Relaxed surfaces of Mg2LiCu3 (P63/mmc)

Miller indices refer to the conventional cell with roughly a = 5.0 Å, c = 8.3 Å. A slab's termination, or an adsorbate's site, needn't be the most stable one. Unless it was free, the lattice is the bulk crystal's, which may come from another functional.

A (0001) slab (24 Cu, 8 Li and 16 Mg atoms), relaxed in r2SCAN:
48
Lattice="4.9751 0 0 0 8.617 0 0 0 30.4623" pbc="T T F"
Li 0 8.614 6.948
Mg 2.488 1.553 7.905
Mg 0 5.647 7.928
Cu 0 1.468 9.08
Cu 1.267 7.885 9.063
Cu 3.708 7.885 9.063
Cu 1.226 3.585 9.204
Cu 3.749 3.585 9.204
Cu 2.488 5.757 9.168
Mg 2.488 1.438 10.715
Mg 0 5.748 10.731
Li 0 0.005 11.122
Li 2.488 4.314 11.205
Mg 0 2.864 11.747
Mg 2.488 7.191 11.721
Cu 1.266 0.73 13.19
Cu 3.709 0.73 13.19
Cu 2.488 2.845 13.221
Cu 1.221 5.043 13.223
Cu 3.754 5.043 13.223
Cu 0 7.159 13.183
Mg 0 2.876 14.682
Mg 2.488 7.178 14.666
Li 0 0.002 15.215
Li 2.488 4.307 15.248
Mg 2.488 1.433 15.78
Mg 0 5.748 15.796
Cu 0 1.464 17.241
Cu 1.267 7.882 17.24
Cu 3.708 7.882 17.24
Cu 1.222 3.578 17.272
Cu 3.754 3.578 17.272
Cu 2.488 5.766 17.279
Mg 2.488 1.445 18.716
Mg 0 5.735 18.741
Li 2.488 4.304 19.341
Li 0 8.612 19.257
Mg 0 2.871 19.747
Mg 2.488 7.177 19.731
Cu 1.262 0.724 21.258
Cu 3.713 0.724 21.258
Cu 0 7.168 21.294
Cu 2.488 2.84 21.382
Cu 1.22 5.041 21.399
Cu 3.755 5.041 21.399
Mg 2.488 7.278 22.534
Mg 0 2.755 22.557
Li 2.488 4.311 23.514

A (11-22) slab (30 Cu, 10 Li and 20 Mg atoms), relaxed in r2SCAN:
60
Lattice="8.617 0 0 0 9.4813 0 0 0 24.9078" pbc="T T F"
Cu 2.866 0.394 7.518
Li 4.393 2.366 7.712
Li 0.112 6.825 7.752
Mg 7.229 1.555 8.008
Mg 5.729 6.308 8.022
Cu 0.737 9.347 8.33
Cu 5.043 9.269 8.349
Cu 7.842 4.44 8.402
Cu 3.491 4.703 8.396
Mg 1.454 2.635 8.462
Mg 2.936 7.397 8.573
Cu 7.184 8.514 9.219
Cu 5.726 3.813 9.296
Mg 1.404 5.129 10.046
Mg 2.888 0.415 10.114
Cu 3.55 3.142 10.288
Cu 0.74 7.853 10.263
Li 8.61 0.796 10.401
Cu 7.857 3.151 10.378
Li 4.317 5.567 10.414
Cu 5.088 7.933 10.363
Mg 5.723 1.306 10.605
Mg 7.215 6.04 10.605
Cu 1.456 2.539 11.404
Cu 2.849 7.3 11.409
Mg 7.18 8.532 12.144
Mg 5.756 3.794 12.164
Cu 3.577 1.917 12.4
Cu 0.73 6.669 12.389
Cu 7.887 1.851 12.518
Li 0 4.26 12.454
Cu 5.04 6.603 12.508
Li 4.309 9.001 12.454
Mg 2.861 4.726 12.743
Mg 1.437 9.47 12.764
Cu 5.768 1.22 13.498
Cu 7.161 5.982 13.504
Mg 1.402 2.481 14.303
Mg 2.894 7.215 14.303
Cu 3.529 0.588 14.545
Li 4.3 2.954 14.494
Cu 0.76 5.369 14.53
Li 0.007 7.725 14.507
Cu 7.877 0.667 14.644
Cu 5.067 5.378 14.62
Mg 5.729 8.106 14.794
Mg 7.213 3.392 14.862
Cu 2.891 4.708 15.612
Cu 1.433 0.006 15.689
Mg 5.681 1.123 16.335
Mg 7.163 5.885 16.446
Cu 5.126 3.817 16.512
Cu 0.775 4.081 16.506
Cu 3.574 8.732 16.558
Cu 7.88 8.654 16.578
Mg 2.888 2.212 16.885
Mg 1.388 6.965 16.9
Li 8.505 1.696 17.156
Li 4.224 6.155 17.196
Cu 5.751 8.127 17.39

A (10-13) slab (30 Cu, 10 Li and 20 Mg atoms), relaxed in r2SCAN with the first 24 atoms held:
60
Lattice="4.9751 0 0 2.4875 15.2386 0 0 0 25.0866" pbc="T T F"
Mg 2.488 7.924 10.498
Cu 3.758 10.514 10.607
Cu 6.192 10.514 10.607
Mg 4.975 13.129 10.7
Li 4.975 6.412 10.789
Mg 2.488 14.934 10.878
Cu 1.217 2.311 10.971
Cu 3.758 2.311 10.971
Mg 2.488 4.901 11.081
Cu 4.975 8.725 11.724
Li 2.488 12.204 11.93
Cu 2.488 0.445 12.137
Mg 4.975 4.269 12.78
Cu 1.27 6.859 12.889
Cu 3.705 6.859 12.889
Mg 2.488 9.475 12.982
Li 2.488 2.758 13.071
Mg 4.975 11.279 13.161
Cu 3.758 13.895 13.253
Cu 6.192 13.895 13.253
Mg 4.975 1.246 13.363
Cu 2.488 5.071 14.006
Li 4.975 8.55 14.212
Cu 2.488 12.029 14.419
Li 4.976 4.603 6.968
Cu 2.487 0.825 7.424
Cu 2.486 7.664 7.845
Li 2.487 10.146 8.186
Mg 4.974 11.721 8.273
Mg 4.975 1.487 8.355
Cu 3.715 14.181 8.413
Cu 6.234 14.181 8.412
Mg 2.486 3.364 8.561
Mg 4.975 8.472 8.703
Cu 1.263 5.875 8.784
Cu 3.711 5.875 8.783
Cu 2.486 12.357 9.439
Li 2.488 0.64 9.701
Cu 4.974 3.99 9.672
Mg 2.487 0.592 14.998
Cu 1.219 3.167 15.17
Cu 3.757 3.167 15.169
Mg 4.976 5.802 15.239
Li 2.488 14.381 15.288
Mg 2.489 7.577 15.359
Cu 3.722 10.289 15.64
Cu 6.228 10.29 15.641
Mg 4.975 12.826 15.624
Cu 4.976 1.447 16.45
Li 2.488 4.79 16.559
Cu 4.975 8.453 16.719
Mg 2.488 12.266 17.232
Cu 3.758 14.724 17.286
Cu 6.192 14.722 17.286
Mg 2.489 1.985 17.503
Cu 1.232 6.589 17.626
Cu 3.744 6.589 17.627
Mg 4.975 4.01 17.659
Mg 2.488 9.041 17.826
Li 4.975 10.766 18.021

A (10-11) slab (18 Cu, 6 Li and 12 Mg atoms), relaxed in r2SCAN with the first 12 atoms held:
36
Lattice="4.9751 0 0 2.4875 9.1492 0 0 0 25.0891" pbc="T T F"
Mg 4.975 0.367 10.961
Cu 1.217 2.966 11.552
Cu 3.758 2.966 11.552
Li 2.488 5.091 11.855
Cu 3.758 7.217 12.158
Cu 6.192 7.217 12.158
Mg 2.488 0.667 12.749
Cu 4.975 1.973 13.412
Mg 4.975 4.903 13.383
Li 2.488 8.651 13.755
Mg 2.488 3.25 14.128
Cu 2.488 6.181 14.099
Mg 2.488 2.391 7.336
Li 4.977 7.237 7.481
Cu 3.748 4.87 7.91
Cu 6.203 4.871 7.91
Cu 1.211 0.214 8.462
Cu 3.764 0.214 8.464
Mg 4.975 2.679 8.998
Mg 2.487 6.961 9.386
Cu 2.488 3.952 9.68
Li 2.487 1.504 10.043
Cu 4.974 8.118 10.201
Mg 4.975 5.344 10.322
Mg 4.976 7.474 14.825
Cu 1.269 0.953 15.306
Cu 3.707 0.952 15.309
Li 4.976 3.065 15.576
Cu 3.713 5.241 16.007
Cu 6.238 5.243 16.007
Mg 2.488 7.711 16.55
Cu 4.972 9.128 17.128
Mg 2.489 2.969 17.23
Cu 4.977 3.939 17.678
Mg 4.977 1.179 17.822
Li 4.974 6.609 18.005

A (11-22) slab (30 Cu, 10 Li and 20 Mg atoms), relaxed in r2SCAN with the first 22 atoms held:
60
Lattice="8.617 0 0 0 9.4813 0 0 0 24.1395" pbc="T T F"
Li 0 0.825 10.336
Cu 7.884 3.209 10.314
Li 4.309 5.565 10.336
Cu 5.042 7.95 10.314
Cu 3.575 3.181 10.359
Cu 0.733 7.922 10.359
Mg 5.745 1.296 10.627
Mg 7.181 6.037 10.627
Cu 1.467 2.543 11.395
Cu 2.842 7.283 11.395
Mg 5.745 3.789 12.163
Mg 7.181 8.53 12.163
Cu 3.575 1.904 12.431
Cu 0.733 6.644 12.431
Cu 7.884 1.876 12.476
Li 0 4.26 12.454
Cu 5.042 6.617 12.476
Li 4.309 9.001 12.454
Mg 2.872 4.731 12.744
Mg 1.436 9.472 12.744
Cu 5.775 1.237 13.513
Cu 7.15 5.978 13.513
Cu 2.863 0.377 7.496
Cu 1.445 5.118 7.496
Li 4.403 2.341 7.694
Li 8.522 7.081 7.694
Mg 7.227 1.576 8.001
Mg 5.698 6.317 8.001
Cu 7.885 4.525 8.313
Cu 3.567 4.631 8.349
Cu 5.041 9.266 8.313
Cu 0.741 9.372 8.349
Mg 1.481 2.612 8.471
Mg 2.827 7.353 8.471
Cu 5.765 3.821 9.267
Cu 7.161 8.562 9.267
Mg 2.909 0.396 10.096
Mg 1.4 5.137 10.096
Mg 1.401 2.481 14.297
Mg 2.907 7.221 14.297
Cu 3.518 0.609 14.534
Li 4.296 2.98 14.52
Cu 0.79 5.35 14.534
Li 0.013 7.721 14.52
Cu 7.85 0.67 14.637
Cu 5.075 5.41 14.637
Mg 7.205 3.356 14.847
Mg 5.72 8.096 14.847
Cu 1.375 0.029 15.683
Cu 2.934 4.769 15.683
Mg 5.659 1.097 16.347
Mg 7.266 5.837 16.347
Cu 5.149 3.867 16.541
Cu 0.802 4.052 16.5
Cu 7.777 8.608 16.541
Cu 3.506 8.792 16.5
Mg 2.887 2.224 16.897
Mg 1.422 6.965 16.897
Li 8.491 1.689 17.14
Li 4.434 6.43 17.14

A (20-21) slab (30 Cu, 10 Li and 20 Mg atoms), relaxed in r2SCAN with the first 20 atoms held:
60
Lattice="4.9751 0 0 2.4875 16.7074 0 0 0 24.2374" pbc="T T F"
Mg 4.975 6.523 10.344
Li 2.488 2.788 10.833
Mg 2.488 15.761 11.323
Cu 2.488 0.46 11.73
Cu 3.758 8.826 11.686
Cu 6.192 8.826 11.686
Mg 4.975 11.491 11.67
Li 2.488 6.687 11.874
Cu 2.488 12.914 12.018
Mg 4.975 1.883 12.078
Cu 1.217 4.548 12.062
Cu 3.758 4.548 12.062
Mg 4.975 14.321 12.425
Li 2.488 10.586 12.915
Mg 4.975 6.851 13.404
Mg 2.488 2.582 13.751
Cu 2.488 8.258 13.811
Cu 3.758 16.624 13.767
Cu 6.192 16.624 13.767
Li 2.488 14.485 13.955
Li 4.975 7.731 7.175
Mg 2.488 0.179 7.272
Mg 2.488 12.552 7.547
Cu 4.975 1.539 7.663
Cu 3.683 9.998 7.72
Cu 6.268 9.999 7.721
Mg 2.487 3.082 7.88
Cu 4.975 14.162 7.947
Cu 1.226 5.568 8.078
Cu 3.75 5.569 8.078
Mg 2.487 15.452 8.263
Li 4.975 11.749 8.726
Mg 2.487 7.891 9.098
Cu 1.223 1.032 9.644
Cu 3.751 1.032 9.644
Mg 4.975 3.646 9.573
Cu 4.975 9.245 9.612
Li 4.975 15.6 9.843
Cu 2.488 5.076 10.009
Cu 3.703 13.451 9.99
Cu 6.247 13.451 9.99
Mg 2.488 10.759 10.063
Cu 4.975 4.127 14.146
Cu 3.754 12.349 14.104
Cu 6.197 12.349 14.104
Mg 4.975 9.711 14.185
Mg 2.488 5.487 14.67
Li 4.975 1.612 15.047
Mg 4.976 14.606 15.505
Cu 1.225 7.813 15.756
Cu 3.75 7.813 15.756
Mg 2.487 10.312 15.845
Cu 2.487 15.912 15.829
Cu 1.289 3.375 16.051
Cu 3.686 3.375 16.05
Cu 4.975 11.79 16.098
Mg 2.487 0.804 16.231
Mg 2.487 13.154 16.526
Li 4.975 5.661 16.621
Li 4.974 9.451 17.436

A (10-12) slab (48 Cu, 16 Li and 32 Mg atoms), relaxed in r2SCAN:
96
Lattice="9.9501 0 0 0 11.8067 0 0 0 26.1014" pbc="T T F"
Li 7.457 8.917 6.768
Li 9.938 2.868 6.896
Mg 2.556 1.303 7.921
Mg 7.398 1.259 7.911
Cu 4.977 5.248 7.86
Cu 9.946 5.302 7.885
Cu 1.223 10.648 8.274
Cu 3.763 10.639 8.296
Cu 6.174 10.63 8.29
Cu 8.743 10.642 8.268
Mg 0.031 8.037 8.493
Mg 4.945 8.024 8.493
Mg 2.488 6.092 8.647
Mg 7.461 6.106 8.62
Cu 1.27 3.532 9.052
Cu 6.229 3.547 9.131
Cu 8.673 3.531 9.059
Cu 3.726 3.553 9.131
Cu 7.463 8.846 9.394
Mg 9.949 1.043 9.509
Cu 2.489 8.901 9.494
Mg 4.979 1.024 9.61
Li 4.98 5.545 10.132
Li 9.948 5.509 10.157
Li 2.488 11.389 10.19
Li 7.46 11.364 10.203
Cu 7.464 2.044 10.602
Cu 2.486 2.065 10.611
Mg 0.003 9.983 10.699
Mg 4.973 9.96 10.719
Cu 1.272 7.449 11.04
Cu 8.67 7.461 11.048
Cu 3.702 7.458 11.057
Cu 6.257 7.473 11.065
Mg 2.487 4.845 11.48
Mg 7.464 4.851 11.465
Mg 0.001 3.035 11.652
Mg 4.976 3.055 11.691
Cu 6.191 0.446 12.12
Cu 8.739 0.445 12.1
Cu 1.217 0.456 12.105
Cu 3.757 0.455 12.122
Mg 2.485 9.695 12.499
Mg 7.465 9.689 12.508
Cu 4.977 5.855 12.565
Cu 9.949 5.856 12.563
Li 7.465 2.371 13.042
Li 0 8.278 13.034
Li 2.49 2.375 13.06
Li 4.975 8.275 13.068
Cu 0.002 10.698 13.536
Cu 4.974 10.696 13.538
Mg 2.49 6.864 13.593
Mg 7.46 6.857 13.602
Cu 1.216 4.3 13.982
Cu 3.764 4.301 14.001
Cu 6.192 4.29 13.996
Cu 8.732 4.291 13.98
Mg 0.001 1.691 14.411
Mg 4.976 1.711 14.449
Mg 2.489 11.701 14.636
Mg 7.462 11.707 14.621
Cu 1.282 9.08 15.037
Cu 8.678 9.094 15.045
Cu 3.695 9.092 15.054
Cu 6.247 9.104 15.061
Mg 4.978 6.569 15.402
Mg 9.948 6.593 15.382
Cu 2.489 2.702 15.499
Cu 7.462 2.681 15.49
Li 2.485 5.189 15.899
Li 7.463 5.164 15.912
Li 4.973 11.044 15.944
Li 0.005 11.008 15.969
Mg 0.004 3.722 16.491
Mg 4.974 3.703 16.593
Cu 7.464 7.652 16.608
Cu 2.488 7.706 16.708
Cu 1.253 1.199 16.97
Cu 3.698 1.215 17.042
Cu 6.245 1.214 17.05
Cu 8.701 1.193 16.97
Mg 2.486 10.447 17.482
Mg 7.463 10.461 17.454
Mg 5.006 8.516 17.608
Mg 9.92 8.529 17.608
Cu 1.199 5.922 17.812
Cu 3.767 5.911 17.833
Cu 6.198 5.905 17.828
Cu 8.738 5.913 17.805
Mg 7.531 3.443 18.18
Mg 2.423 3.487 18.191
Cu 0.002 11.305 18.241
Cu 4.971 11.251 18.216
Li 4.963 1.878 19.206
Li 2.481 7.635 19.333

A (21-32) slab (42 Cu, 14 Li and 28 Mg atoms), relaxed in r2SCAN with the first 32 atoms held:
84
Lattice="9.4813 0 0 -4.2602 12.083 0 0 0 24.618" pbc="T T F"
Cu 1.559 3.946 10.437
Cu 4.142 9.956 10.405
Mg 2.139 1.124 10.618
Mg 4.387 3.225 10.707
Cu 4.967 0.403 10.887
Cu -1.876 6.476 10.919
Cu 3.503 7.726 11.144
Mg 1.315 9.674 11.121
Li 5.221 5.938 11.417
Li 3.091 11.979 11.417
Mg -0.354 2.201 11.714
Cu 6.939 4.15 11.69
Cu 2.837 5.399 11.915
Cu -4.006 11.472 11.947
Mg 6.055 8.65 12.128
Mg -1.179 10.751 12.217
Cu 6.3 1.919 12.43
Cu -0.598 7.929 12.397
Mg 0.009 5.117 12.631
Cu 2.198 3.169 12.654
Li 3.916 1.381 12.928
Li 1.786 7.422 12.928
Mg 3.562 9.727 13.224
Cu 1.373 11.675 13.201
Cu 1.532 0.842 13.426
Cu 4.17 6.915 13.458
Mg 4.75 4.093 13.638
Mg 6.997 6.194 13.727
Cu 7.578 3.372 13.908
Cu 0.734 9.445 13.94
Mg 8.185 0.56 14.141
Cu -3.367 10.695 14.165
Mg 7.879 3.721 7.32
Cu 5.783 5.651 7.33
Cu 8.423 0.935 7.607
Cu 1.516 6.967 7.705
Mg 4.653 10.227 7.696
Mg 1.797 0.158 7.785
Li 2.556 3.049 7.82
Li 0.441 9.247 7.837
Cu -2.14 9.504 8.039
Cu 5.119 3.419 8.081
Mg -1.268 6.755 8.072
Cu 0.75 4.814 8.271
Cu 4.252 1.245 8.745
Mg 2.14 11.424 8.709
Cu 0.272 2.454 8.901
Cu 2.827 8.563 8.927
Mg 3.457 5.651 9.014
Mg 5.612 7.757 9.187
Cu 6.305 4.963 9.45
Cu -0.583 11.031 9.393
Mg 6.882 2.11 9.642
Cu 9.095 0.207 9.709
Li -0.836 4.438 9.988
Li -2.968 10.472 9.984
Cu -1.159 8.688 10.123
Mg 0.953 6.803 10.244
Li 0.498 2.892 14.379
Li -1.634 8.902 14.367
Cu 0.033 7.103 14.644
Mg 2.271 5.217 14.712
Cu 2.83 2.364 14.872
Cu 5.457 8.379 14.953
Mg -0.737 11.628 15.167
Mg 5.679 1.69 15.329
Cu -0.635 4.884 15.463
Cu 1.993 10.871 15.485
Cu 4.885 6.082 15.622
Mg 2.715 8.024 15.582
Cu 8.4 2.534 16.094
Mg 0.94 0.576 16.282
Cu 4.01 3.898 16.283
Cu -2.469 9.887 16.314
Li 4.417 10.18 16.501
Li 6.551 4.254 16.595
Mg -2.179 7.131 16.571
Mg 0.202 9.084 16.64
Cu 7.635 0.387 16.656
Cu 0.821 6.352 16.737
Cu 3.387 1.667 16.995
Mg 1.262 3.62 17.063
Li 3.39 5.984 17.724
Li 1.003 11.932 17.712

A (10-12) slab (24 Cu, 8 Li and 16 Mg atoms), relaxed in r2SCAN with the first 18 atoms held:
48
Lattice="4.9751 0 0 0 11.8067 0 0 0 26.1014" pbc="T T F"
Cu 1.217 10.577 11.077
Cu 3.758 10.577 11.077
Mg 0 7.992 11.491
Mg 2.488 6.187 11.665
Cu 1.27 3.603 12.079
Cu 3.705 3.603 12.079
Mg 0 1.041 12.473
Cu 2.488 8.971 12.581
Li 0 5.518 13.051
Li 2.488 11.421 13.051
Cu 2.488 2.064 13.521
Mg 0 9.994 13.629
Cu 1.27 7.432 14.022
Cu 3.705 7.432 14.022
Mg 2.488 4.848 14.436
Mg 0 3.043 14.61
Cu 1.217 0.458 15.025
Cu 3.758 0.458 15.025
Li 0 0.231 6.797
Mg 0 4.422 7.891
Cu 2.488 8.396 7.853
Cu 1.284 1.962 8.267
Cu 3.691 1.962 8.267
Mg 2.488 11.149 8.517
Mg 0 9.235 8.648
Cu 1.23 6.691 9.107
Cu 3.745 6.691 9.107
Cu 0 0.188 9.45
Mg 2.488 4.176 9.546
Li 2.488 8.654 10.14
Li 0 2.716 10.167
Cu 0 5.202 10.58
Mg 2.488 1.31 10.704
Mg 2.488 9.728 15.398
Cu 0 5.818 15.497
Li 2.488 2.383 15.938
Li 0 8.315 15.92
Mg 2.488 6.855 16.569
Cu 0 10.823 16.596
Cu 1.224 4.356 17.048
Cu 3.752 4.356 17.048
Mg 0 1.779 17.457
Mg 2.488 11.661 17.607
Cu 1.269 9.083 17.809
Cu 3.706 9.083 17.809
Cu 2.488 2.572 18.201
Mg 0 6.634 18.185
Li 2.488 4.984 19.227

A (11-20) slab (30 Cu, 10 Li and 20 Mg atoms), relaxed in r2SCAN:
60
Lattice="8.0712 0 0 0 8.617 0 0 0 26.7049" pbc="T T F"
Cu 2.018 3.626 7.403
Cu 6.053 4.991 7.403
Li 0 0 7.868
Li 4.036 0 7.868
Mg 4.549 2.878 8.398
Mg 7.557 2.878 8.398
Mg 0.514 5.739 8.398
Mg 3.522 5.739 8.398
Cu 2.018 1.503 8.58
Cu 6.053 7.114 8.58
Cu 6.053 0.743 9.555
Cu 2.018 7.875 9.555
Cu 2.018 3.611 9.696
Cu 6.053 5.006 9.696
Mg 0.524 1.397 10.847
Mg 3.512 1.397 10.847
Mg 4.559 7.22 10.847
Mg 7.547 7.22 10.847
Cu 6.053 2.815 10.883
Li 0 4.309 10.919
Li 4.036 4.309 10.919
Cu 2.018 5.802 10.883
Cu 6.053 0.713 12.058
Cu 2.018 7.904 12.058
Cu 2.018 3.571 12.152
Cu 6.053 5.046 12.152
Li 0 0 13.352
Li 4.036 0 13.352
Cu 2.018 1.456 13.352
Mg 4.586 2.848 13.352
Mg 7.521 2.848 13.352
Mg 0.55 5.769 13.352
Mg 3.485 5.769 13.352
Cu 6.053 7.161 13.352
Cu 6.053 0.713 14.647
Cu 2.018 3.571 14.553
Cu 6.053 5.046 14.553
Cu 2.018 7.904 14.647
Cu 6.053 2.815 15.821
Li 0 4.309 15.786
Li 4.036 4.309 15.786
Cu 2.018 5.802 15.821
Mg 0.524 1.397 15.858
Mg 3.512 1.397 15.858
Mg 4.559 7.22 15.858
Mg 7.547 7.22 15.858
Cu 2.018 3.611 17.009
Cu 6.053 5.006 17.009
Cu 6.053 0.743 17.15
Cu 2.018 7.875 17.15
Cu 2.018 1.503 18.125
Cu 6.053 7.114 18.125
Mg 4.549 2.878 18.307
Mg 7.557 2.878 18.307
Mg 0.514 5.739 18.307
Mg 3.522 5.739 18.307
Li 0 0 18.837
Li 4.036 0 18.837
Cu 2.018 3.626 19.302
Cu 6.053 4.991 19.302

A (10-10) slab (36 Cu, 12 Li and 24 Mg atoms), relaxed in r2SCAN:
72
Lattice="8.0712 0 0 0 9.9501 0 0 0 27.2456" pbc="T T F"
Li 0.04 0.012 6.849
Li 3.996 0.012 6.849
Cu 6.053 1.237 8.063
Cu 6.053 3.745 8.097
Cu 6.053 6.21 8.098
Cu 6.053 8.731 8.069
Cu 2.018 0.012 8.633
Mg 0.518 2.504 8.561
Mg 3.518 2.504 8.561
Mg 0.513 7.457 8.576
Mg 3.522 7.457 8.576
Cu 2.018 4.975 8.714
Mg 4.542 0.011 10.012
Mg 7.565 0.011 10.012
Mg 4.556 4.975 10.021
Mg 7.55 4.975 10.021
Cu 6.053 2.49 10.079
Cu 6.053 7.469 10.076
Cu 2.018 3.738 10.739
Cu 2.018 6.218 10.74
Cu 2.018 8.744 10.747
Cu 2.018 1.217 10.75
Li 0.003 2.488 11.477
Li 4.033 2.488 11.477
Li 0.007 7.468 11.476
Li 4.028 7.468 11.476
Cu 6.053 1.218 12.213
Cu 6.053 3.765 12.221
Cu 6.053 6.192 12.22
Cu 6.053 8.73 12.213
Mg 0.55 0.002 12.909
Mg 3.485 0.002 12.909
Cu 2.018 2.489 12.926
Mg 0.55 4.974 12.899
Mg 3.485 4.974 12.899
Cu 2.018 7.461 12.938
Cu 6.053 0.001 14.307
Mg 4.586 2.489 14.346
Mg 7.521 2.489 14.346
Cu 6.053 4.973 14.32
Mg 4.586 7.46 14.336
Mg 7.521 7.46 14.336
Cu 2.018 1.271 15.026
Cu 2.018 3.697 15.025
Cu 2.018 6.245 15.033
Cu 2.018 8.683 15.033
Li 4.038 4.975 15.768
Li 8.069 4.975 15.768
Li 4.043 9.945 15.769
Li 8.064 9.945 15.769
Cu 6.053 1.245 16.506
Cu 6.053 3.725 16.507
Cu 6.053 6.245 16.496
Cu 6.053 8.669 16.499
Mg 0.521 2.488 17.224
Mg 3.515 2.488 17.224
Cu 2.018 4.973 17.166
Mg 0.507 7.451 17.233
Mg 3.529 7.451 17.233
Cu 2.018 9.943 17.169
Cu 6.053 2.487 18.532
Cu 6.053 7.451 18.612
Mg 4.549 0.006 18.67
Mg 7.558 0.006 18.67
Mg 4.554 4.958 18.684
Mg 7.553 4.958 18.684
Cu 2.018 1.252 19.147
Cu 2.018 3.718 19.149
Cu 2.018 6.225 19.183
Cu 2.018 8.681 19.176
Li 4.075 7.451 20.397
Li 8.031 7.451 20.397

A (30-32) slab (48 Cu, 16 Li and 32 Mg atoms), relaxed in r2SCAN with the first 36 atoms held:
96
Lattice="4.9751 0 0 0 25.7011 0 0 0 25.1444" pbc="T T F"
Cu 0 21.403 10.699
Cu 2.488 25.666 10.757
Mg 0 1.354 11.219
Mg 2.488 22.772 11.219
Cu 1.217 4.013 11.419
Cu 3.758 4.013 11.419
Li 2.488 6.159 11.405
Cu 1.217 8.306 11.39
Cu 3.758 8.306 11.39
Li 0 19.01 11.405
Mg 0 10.964 11.59
Mg 2.488 15.248 11.59
Cu 2.488 12.354 12.053
Cu 0 16.617 12.11
Mg 0 13.723 12.572
Mg 2.488 18.007 12.572
Cu 1.27 24.959 12.743
Cu 3.705 24.959 12.743
Li 2.488 9.961 12.758
Cu 1.27 20.665 12.772
Cu 3.705 20.665 12.772
Li 0 22.812 12.758
Mg 2.488 1.916 12.943
Mg 0 6.199 12.943
Cu 0 3.306 13.406
Cu 2.488 7.569 13.463
Mg 2.488 4.675 13.925
Mg 0 8.958 13.925
Li 0 0.913 14.111
Cu 1.217 11.617 14.125
Cu 3.758 11.617 14.125
Li 2.488 13.763 14.111
Cu 1.217 15.91 14.096
Cu 3.758 15.91 14.096
Mg 0 18.568 14.296
Mg 2.488 22.852 14.296
Li 0 7.571 6.819
Li 2.488 20.552 7.002
Mg 2.488 2.796 7.334
Cu 1.226 5.312 7.525
Cu 3.749 5.312 7.525
Cu 1.291 9.808 7.529
Cu 3.684 9.808 7.529
Mg 2.488 12.37 7.581
Mg 0 16.763 7.626
Cu 0 13.948 8.097
Cu 2.488 18.09 8.139
Li 2.488 24.294 8.063
Mg 2.488 15.217 8.508
Mg 0 19.552 8.513
Mg 2.488 7.59 8.716
Li 0 11.473 8.678
Cu 1.213 0.824 8.793
Cu 3.762 0.824 8.793
Cu 1.264 22.051 8.808
Cu 3.712 22.051 8.808
Mg 0 3.341 8.943
Cu 0 8.894 9.348
Cu 2.488 4.721 9.428
Mg 0 6.166 9.857
Mg 2.488 10.365 9.93
Li 2.488 2.369 10.134
Cu 1.271 13.067 10.075
Cu 3.704 13.067 10.075
Li 0 15.229 10.083
Cu 1.267 17.358 10.078
Cu 3.708 17.358 10.078
Mg 0 24.282 10.051
Mg 2.488 19.998 10.204
Cu 0 24.273 14.749
Cu 2.488 20.076 14.813
Mg 2.488 25.669 15.315
Cu 1.264 2.576 15.435
Cu 3.711 2.576 15.435
Li 0 4.722 15.366
Mg 0 21.382 15.431
Cu 1.26 6.937 15.477
Cu 3.715 6.937 15.477
Li 2.488 17.498 15.51
Mg 2.488 9.438 15.647
Mg 0 13.76 15.668
Cu 0 10.899 16.047
Cu 2.488 15.037 16.092
Mg 2.488 12.216 16.568
Mg 0 16.595 16.621
Cu 1.198 19.17 16.648
Cu 3.777 19.17 16.648
Cu 1.261 23.628 16.63
Cu 3.714 23.628 16.63
Mg 0 0.401 17.038
Mg 2.488 4.907 17.035
Cu 0 5.907 17.316
Li 0 8.569 17.265
Li 2.488 21.399 17.336
Cu 2.488 1.954 17.381
Mg 0 3.237 17.853
